Relaxed surfaces of Rb3PSe4 (I-43m)

Miller indices refer to the conventional cell with roughly a = 8.2 Å. A slab's termination, or an adsorbate's site, needn't be the most stable one. Unless it was free, the lattice is the bulk crystal's, which may come from another functional.

A (110) slab (3 P, 9 Rb and 12 Se atoms), relaxed in r2SCAN+rVV10:
24
Lattice="7.0565 0 0 -2.3522 6.6529 0 0 0 33.1848" pbc="T T F"
Rb 3.888 0.77 8.308
Se 1.101 2.556 9.096
Se 4.41 3.178 10.448
P 2.231 3.373 10.814
Se 1.738 5.544 11.03
Rb -1.934 6.388 10.97
Se 1.682 2.308 12.701
Rb 4.967 1.853 13.489
Rb 0.288 5.039 13.956
Se 4.128 5.794 14.766
P 0.147 0.203 16.592
Se 2.366 0.244 16.592
Se -0.637 2.294 16.592
Rb 2.629 3.453 16.592
Se 4.128 5.794 18.419
Rb 0.288 5.039 19.228
Rb 4.967 1.853 19.695
Se 1.682 2.308 20.483
Se 1.738 5.544 22.155
Rb -1.934 6.388 22.215
P 2.231 3.373 22.371
Se 4.41 3.178 22.737
Se 1.101 2.556 24.089
Rb 3.888 0.77 24.877

A (100) slab (3 P, 9 Rb and 12 Se atoms), relaxed in r2SCAN+rVV10 with the first 8 atoms held:
24
Lattice="8.1481 0 0 0 8.1481 0 0 0 26.655" pbc="T T F"
Se 5.378 2.771 12.024
Se 2.771 5.378 12.024
Rb 0 0 13.328
Rb 4.074 0 13.328
Rb 0 4.074 13.328
P 4.074 4.074 13.328
Se 2.771 2.771 14.631
Se 5.378 5.378 14.631
Se 6.879 1.269 8.064
Se 1.269 6.879 8.064
P 0 0 9.34
Rb 4.074 4.074 9.26
Rb 4.074 0 9.362
Rb 0 4.074 9.362
Se 1.308 1.308 10.633
Se 6.84 6.84 10.633
Se 6.84 1.308 16.022
Se 1.308 6.84 16.022
P 0 0 17.316
Rb 4.074 0 17.293
Rb 0 4.074 17.293
Rb 4.074 4.074 17.395
Se 1.269 1.269 18.591
Se 6.879 6.879 18.591

A (310) slab (8 P, 24 Rb and 32 Se atoms), relaxed in r2SCAN+rVV10 with the first 28 atoms held:
64
Lattice="8.1481 0 0 0 25.7667 0 0 0 26.2067" pbc="T T F"
Se 5.378 8.658 11.351
Se 1.303 21.541 11.351
Se 6.845 4.329 11.455
Se 2.771 17.212 11.455
Rb 0 1.288 11.815
Rb 4.074 1.288 11.815
Rb 0 14.172 11.815
Rb 4.074 14.172 11.815
Se 2.771 11.131 12.175
Se 6.845 24.014 12.175
Se 1.303 6.802 12.279
Se 5.378 19.685 12.279
P 0 5.153 13.103
Rb 4.074 5.153 13.103
Rb 0 18.037 13.103
P 4.074 18.037 13.103
Se 1.303 3.505 13.928
Se 5.378 16.388 13.928
Se 6.845 12.059 14.031
Se 2.771 24.942 14.031
Rb 0 9.018 14.392
Rb 4.074 9.018 14.392
Rb 0 21.902 14.392
Rb 4.074 21.902 14.392
Se 6.845 5.978 14.752
Se 2.771 18.861 14.752
Se 5.378 1.649 14.856
Se 1.303 14.532 14.856
Rb 7.723 1.739 8.172
P 1.028 16.092 8.668
Se 4.589 2.775 8.802
Se 1.752 14.12 8.823
Rb 0.626 19.453 9.008
Se 6.779 22.153 8.992
Se 2.638 9.13 9.083
Rb 0.425 6.316 9.242
Rb 4.746 18.758 9.246
Rb 4.319 6.125 9.435
Se 5.057 11.788 9.502
Se 2.396 3.34 9.642
Se 7.213 16.456 9.554
Se 1.109 24.713 9.589
Rb 8.053 10.557 10.446
P 3.965 10.193 10.518
P 8.068 23.102 10.528
Rb 4.022 23.269 10.529
P 3.994 0.088 15.679
P 8.039 12.997 15.689
Rb 8.096 25.688 15.677
Rb 3.979 12.633 15.76
Se 6.47 19.85 16.565
Se 5.183 24.244 16.617
Se 3.139 6.734 16.653
Se 0.983 11.402 16.705
Rb 0.245 17.065 16.772
Rb 0.672 4.432 16.96
Rb 4.499 16.874 16.965
Se 6.712 14.06 17.123
Se 2.705 1.037 17.215
Rb 4.7 3.737 17.199
Se 5.826 9.07 17.383
Se 0.515 20.415 17.404
P 5.102 7.098 17.538
Rb 3.649 21.451 18.034

A (110) slab (4 P, 12 Rb and 16 Se atoms), relaxed in r2SCAN+rVV10 with the first 12 atoms held:
32
Lattice="7.0565 0 0 -2.3522 6.6529 0 0 0 38.9464" pbc="T T F"
P 0 0 16.592
Se 2.258 0 16.592
Se -0.753 2.129 16.592
Rb 2.352 3.326 16.592
Se 3.952 5.589 18.436
Rb 4.704 1.663 19.473
Rb 0 4.99 19.473
Se 1.6 2.262 20.511
Rb 0 0 22.354
P 2.352 3.326 22.354
Se 4.61 3.326 22.354
Se 1.6 5.455 22.354
Rb 3.842 0.652 8.315
Se 1.021 2.374 9.071
Se 4.284 3.005 10.526
P 2.094 3.197 10.824
Rb -2.093 6.236 10.931
Se 1.593 5.368 11.014
Se 1.493 2.132 12.696
Rb 4.743 1.65 13.566
Rb 0.067 4.855 13.897
Se 3.965 5.605 14.772
Se 1.612 2.279 24.174
Rb 4.771 1.529 25.05
Rb 0.038 4.977 25.38
Se 3.845 5.459 26.251
Se 6.297 2.041 27.932
Rb 2.611 2.91 28.016
P 4.447 6.524 28.123
Se -0.42 6.332 28.42
Se 3.373 5.701 29.876
Rb -0.863 3.978 30.632
